Relaxed point defects in CaBi2Se4 (R-3m)

Each is one defect in a periodic cell, named by the atoms that it adds and removes. Nearby atoms may have rearranged, and its site needn't be the most stable one. Unless it was free, the lattice is the bulk crystal's, which may come from another functional.

Ca in place of one Se atom (Bi14Ca8Se27, charge -2), loosely relaxed in r2SCAN+rVV10:
49
Lattice="-10.3974 3.6018 0 -2.0795 10.8053 0 0 -4.8024 -13.2242" pbc="T T T"
Ca -10.361 -1.133 -13.168
Ca -2.047 -1.124 -13.203
Ca -4.177 2.418 -13.156
Ca -10.392 6.046 -13.186
Ca -8.416 2.417 -13.144
Se -2.173 -3.506 -11.781
Se -8.142 0.028 -11.687
Se -8.259 7.178 -11.671
Se -4.138 0.056 -11.602
Se -6.342 3.598 -11.617
Se -10.442 3.698 -11.572
Se -2.076 3.688 -11.629
Bi -4.083 5.202 -9.714
Bi -8.364 4.895 -9.62
Bi -6.199 8.575 -9.585
Bi -10.477 8.773 -9.614
Bi -2.049 1.301 -9.537
Bi -6.269 1.454 -9.532
Bi -12.443 11.142 -8.829
Se -4.04 2.792 -8.066
Se -6.244 6.149 -8.103
Se -8.288 9.783 -8.074
Se -2.179 -1.008 -8.028
Se -8.236 2.569 -8.033
Se -10.436 6.182 -8.041
Ca -2.301 5.318 -6.813
Se -10.401 3.534 -5.25
Se -10.5 10.641 -5.32
Se -4.149 -0.064 -5.204
Se -6.233 3.576 -5.22
Se -4.143 7.064 -5.24
Se -8.358 7.172 -5.235
Se -2.093 3.385 -4.908
Bi -6.196 1.19 -3.698
Bi -8.344 4.739 -3.695
Bi -6.318 8.341 -3.666
Bi -2.039 8.329 -3.715
Bi -10.355 8.356 -3.574
Bi -2.06 0.929 -3.534
Bi -4.265 4.784 -3.507
Se -4.162 2.309 -1.772
Se -8.325 2.38 -1.794
Se -8.289 9.556 -1.785
Se -10.384 5.971 -1.728
Se -6.264 5.993 -1.71
Se -2.085 6.02 -1.734
Se -4.124 9.494 -1.722
Ca -6.171 3.555 -0.01
Ca -6.244 10.769 -0.018

Ca in place of one Se atom (Bi14Ca8Se27, charge +1, atomic moments summing to 0.7 μB), loosely relaxed in r2SCAN+rVV10:
49
Lattice="-10.3974 3.6018 0 -2.0795 10.8053 0 0 -4.8024 -13.2242" pbc="T T T"
Ca -6.236 -1.197 -13.217
Ca -2.088 -1.198 -13.189
Ca -4.193 2.398 -13.186
Ca -10.406 6.018 -13.207
Ca -6.25 5.989 -13.182
Ca -2.099 5.992 -13.221
Se -8.335 0.006 -11.578
Se -6.33 3.57 -11.582
Se -4.168 7.205 -11.552
Se -4.172 0.003 -11.542
Se -10.416 3.642 -11.545
Se -2.094 3.596 -11.545
Se -8.327 7.22 -11.533
Bi -10.284 1.065 -9.565
Bi -2.023 1.211 -9.566
Bi -6.2 1.262 -9.568
Bi -8.3 4.822 -9.603
Bi -10.401 8.558 -9.638
Bi -4.076 4.85 -9.503
Bi -6.189 8.409 -9.549
Se -10.397 6.117 -8.064
Se -8.315 9.651 -8.058
Se -1.99 -1.249 -8.045
Se -8.31 2.431 -8.049
Se -4.131 2.436 -8.023
Se -6.215 6.026 -8.024
Ca -2.125 5.954 -6.881
Se -4.178 -0.027 -5.233
Se -10.406 3.547 -5.227
Se -6.241 3.603 -5.227
Se -2.12 3.612 -5.19
Se -8.376 7.186 -5.226
Se -4.142 7.162 -5.193
Se -10.46 10.75 -5.212
Bi -6.163 1.279 -3.657
Bi -8.331 4.792 -3.679
Bi -6.38 8.431 -3.652
Bi -2.061 1.05 -3.646
Bi -4.208 4.807 -3.586
Bi -10.416 8.356 -3.606
Bi -2.063 8.406 -3.608
Se -8.299 9.596 -1.76
Se -8.309 2.396 -1.72
Se -4.192 2.361 -1.741
Se -10.432 5.978 -1.726
Se -6.259 6.014 -1.717
Se -2.096 5.999 -1.695
Se -4.185 9.626 -1.745
Ca -8.368 7.207 -0.007

Ca in place of one Se atom (Bi14Ca8Se27, charge -1, atomic moments summing to 0.7 μB), relaxed in r2SCAN+rVV10:
49
Lattice="-10.3974 3.6018 0 -2.0795 10.8053 0 0 -4.8024 -13.2242" pbc="T T T"
Ca -6.247 -1.224 -13.159
Ca -2.075 -1.168 -13.19
Ca -8.408 2.361 -13.165
Ca -4.179 2.401 -13.185
Ca -6.227 5.944 -13.213
Ca -10.38 6.037 -13.18
Ca -12.466 9.6 -13.185
Se -4.19 7.237 -11.683
Se -4.164 0.024 -11.574
Se -6.335 3.523 -11.623
Se -2.088 3.608 -11.607
Se -10.444 3.672 -11.588
Se -8.224 7.16 -11.646
Se -8.326 -0.017 -11.535
Bi -6.226 1.346 -9.562
Bi -2.025 1.285 -9.584
Bi -8.337 4.841 -9.637
Bi -4.076 5.049 -9.582
Bi -6.229 8.452 -9.595
Bi -10.432 8.617 -9.383
Bi -10.398 0.86 -9.258
Se -4.098 2.604 -8.056
Se -6.242 6.065 -8.066
Se -2.083 -1.142 -8.044
Se -8.278 2.494 -8.038
Se -10.382 6.043 -8.014
Se -8.217 9.709 -8.017
Ca -2.16 5.809 -6.913
Se -4.171 -0.032 -5.216
Se -10.405 3.549 -5.235
Se -6.241 3.585 -5.221
Se -4.145 7.137 -5.215
Se -8.362 7.176 -5.234
Se -10.455 10.716 -5.249
Se -2.119 3.545 -5.142
Bi -8.332 4.78 -3.677
Bi -6.36 8.41 -3.652
Bi -2.058 8.381 -3.656
Bi -2.062 1.036 -3.625
Bi -6.176 1.258 -3.65
Bi -4.211 4.797 -3.573
Bi -10.401 8.355 -3.615
Se -8.307 2.394 -1.753
Se -4.194 2.351 -1.762
Se -8.299 9.549 -1.779
Se -4.147 9.581 -1.768
Se -10.423 5.964 -1.739
Se -6.265 5.989 -1.717
Se -2.084 6.004 -1.731

Bi in place of one Se atom (Bi15Ca7Se27, charge -1), relaxed in r2SCAN+rVV10:
49
Lattice="-10.3974 3.6018 0 -2.0795 10.8053 0 0 -4.8024 -13.2242" pbc="T T T"
Ca -6.243 -1.212 -13.217
Ca -2.066 -1.192 -13.214
Ca -2.085 6.005 -13.207
Se -8.332 -0.007 -11.552
Se -4.166 0.004 -11.56
Se -6.298 3.546 -11.614
Se -2.1 3.614 -11.563
Se -10.424 3.696 -11.615
Se -8.249 7.178 -11.62
Se -4.157 7.214 -11.561
Bi -8.323 4.807 -9.652
Bi -6.249 1.228 -9.604
Bi -2.063 1.216 -9.605
Bi -6.249 8.399 -9.61
Bi -10.399 1.182 -9.481
Bi -4.139 4.827 -9.492
Bi -10.42 8.433 -9.475
Se -2.107 -1.149 -8.04
Se -4.162 2.398 -8.037
Se -8.28 2.464 -8.039
Se -10.372 5.98 -8.039
Se -6.278 6.033 -8.047
Se -8.27 9.644 -8.039
Bi -2.079 6.03 -7.572
Se -4.172 -0.026 -5.214
Se -2.088 3.543 -5.195
Se -10.407 3.564 -5.228
Se -6.24 3.58 -5.221
Se -8.336 7.188 -5.226
Se -4.203 7.187 -5.193
Se -10.372 10.794 -5.198
Bi -6.208 1.202 -3.652
Bi -2.076 1.161 -3.662
Bi -8.318 4.786 -3.688
Bi -10.389 8.389 -3.657
Bi -6.276 8.403 -3.657
Bi -2.084 8.398 -3.664
Bi -4.17 4.786 -3.65
Se -8.323 2.424 -1.733
Se -4.13 2.395 -1.707
Se -10.405 5.99 -1.729
Se -6.245 5.982 -1.721
Se -2.076 6.008 -1.721
Se -8.322 9.605 -1.723
Se -4.133 9.579 -1.723
Ca -8.363 7.189 -0.002
Ca -4.167 7.2 0
Ca -6.209 10.773 -0.006
Ca -10.398 10.855 -0.008

Bi in place of one Ca atom (Bi33Ca15Se64, charge +1), relaxed in r2SCAN+rVV10:
112
Lattice="8.3179 -4.8024 -13.2242 0 9.6047 -13.2242 8.3179 4.8024 13.2242" pbc="T T T"
Se 8.318 4.802 -21.218
Se 8.32 2.397 -18.442
Se 6.245 6.001 -18.443
Se 10.406 6.008 -18.437
Bi 8.32 0.015 -16.92
Bi 6.233 3.592 -16.886
Bi 10.408 3.592 -16.887
Bi 4.178 7.19 -16.924
Bi 8.319 7.21 -16.884
Bi 12.465 7.191 -16.916
Se 8.323 -2.407 -14.918
Se 6.246 1.201 -14.934
Se 10.399 1.203 -14.935
Se 4.167 4.803 -14.935
Se 8.323 4.8 -14.934
Se 12.477 4.8 -14.935
Se 2.078 8.406 -14.922
Se 6.243 8.399 -14.934
Se 10.401 8.399 -14.934
Se 14.565 8.405 -14.911
Ca 6.23 -1.186 -13.224
Ca 4.16 2.401 -13.225
Ca 8.319 2.404 -13.223
Ca 2.089 5.988 -13.225
Ca 6.243 6.001 -13.223
Ca 10.397 6.002 -13.223
Se 8.314 -0.005 -11.519
Se 6.234 3.601 -11.516
Se 10.396 3.603 -11.516
Se 4.152 7.207 -11.521
Se 8.317 7.207 -11.516
Se 12.48 7.208 -11.518
Bi 6.24 1.214 -9.553
Bi 10.392 1.215 -9.554
Bi 4.168 4.804 -9.554
Bi 12.466 4.805 -9.553
Bi 6.245 8.4 -9.555
Bi 10.391 8.401 -9.553
Bi 8.314 -2.385 -9.522
Bi 8.317 4.807 -9.549
Bi 2.091 8.399 -9.524
Bi 14.546 8.403 -9.521
Se 6.232 -1.194 -7.998
Se 10.393 -1.194 -8.005
Se 4.158 2.404 -8.015
Se 8.314 2.404 -8.011
Se 12.47 2.403 -8.014
Se 2.082 5.999 -8.002
Se 6.236 6.003 -8.012
Se 10.393 6.004 -8.011
Se 14.55 6 -8.002
Se 4.162 9.602 -8.005
Se 8.315 9.602 -8.016
Se 12.468 9.606 -7.998
Se 4.169 -0.001 -5.227
Se 8.322 0.002 -5.209
Se 12.475 0.003 -5.219
Se 2.088 3.604 -5.223
Se 6.244 3.601 -5.214
Se 10.401 3.601 -5.213
Se 14.555 3.605 -5.223
Se 4.167 7.201 -5.21
Se 8.323 7.2 -5.214
Se 12.479 7.2 -5.21
Se 6.244 10.798 -5.22
Se 10.405 10.799 -5.227
Bi 2.091 1.201 -3.703
Bi 6.247 1.203 -3.672
Bi 10.392 1.204 -3.669
Bi 14.547 1.205 -3.7
Bi 4.171 4.799 -3.672
Bi 8.32 4.797 -3.676
Bi 12.469 4.801 -3.67
Bi 6.245 8.39 -3.671
Bi 10.397 8.39 -3.672
Bi 8.323 11.99 -3.702
Se 4.157 2.397 -1.707
Se 8.32 2.398 -1.709
Se 12.485 2.397 -1.704
Se 6.241 6.002 -1.709
Se 10.402 6.003 -1.709
Se 8.323 9.609 -1.706
Bi 0 0 0.001
Ca 4.177 0 -0.001
Ca 8.318 0 0
Ca 12.46 -0.001 0.001
Ca 2.09 3.618 0
Ca 6.24 3.603 -0.002
Ca 10.394 3.604 -0.002
Ca 4.16 7.203 0
Ca 8.318 7.201 -0.002
Ca 6.229 10.789 0
Se 2.073 1.199 1.687
Se 6.236 1.206 1.709
Se 10.394 1.206 1.709
Se 14.559 1.198 1.697
Se 4.16 4.804 1.71
Se 8.314 4.804 1.709
Se 12.47 4.802 1.71
Se 6.238 8.402 1.71
Se 10.391 8.403 1.709
Se 8.314 12.011 1.693
Bi 4.172 2.414 3.692
Bi 8.318 2.395 3.659
Bi 12.459 2.415 3.699
Bi 6.23 6.012 3.662
Bi 10.405 6.012 3.661
Bi 8.317 9.589 3.696
Se 6.232 3.597 5.213
Se 10.393 3.603 5.218
Se 8.317 7.208 5.217
Se 8.32 4.802 7.993
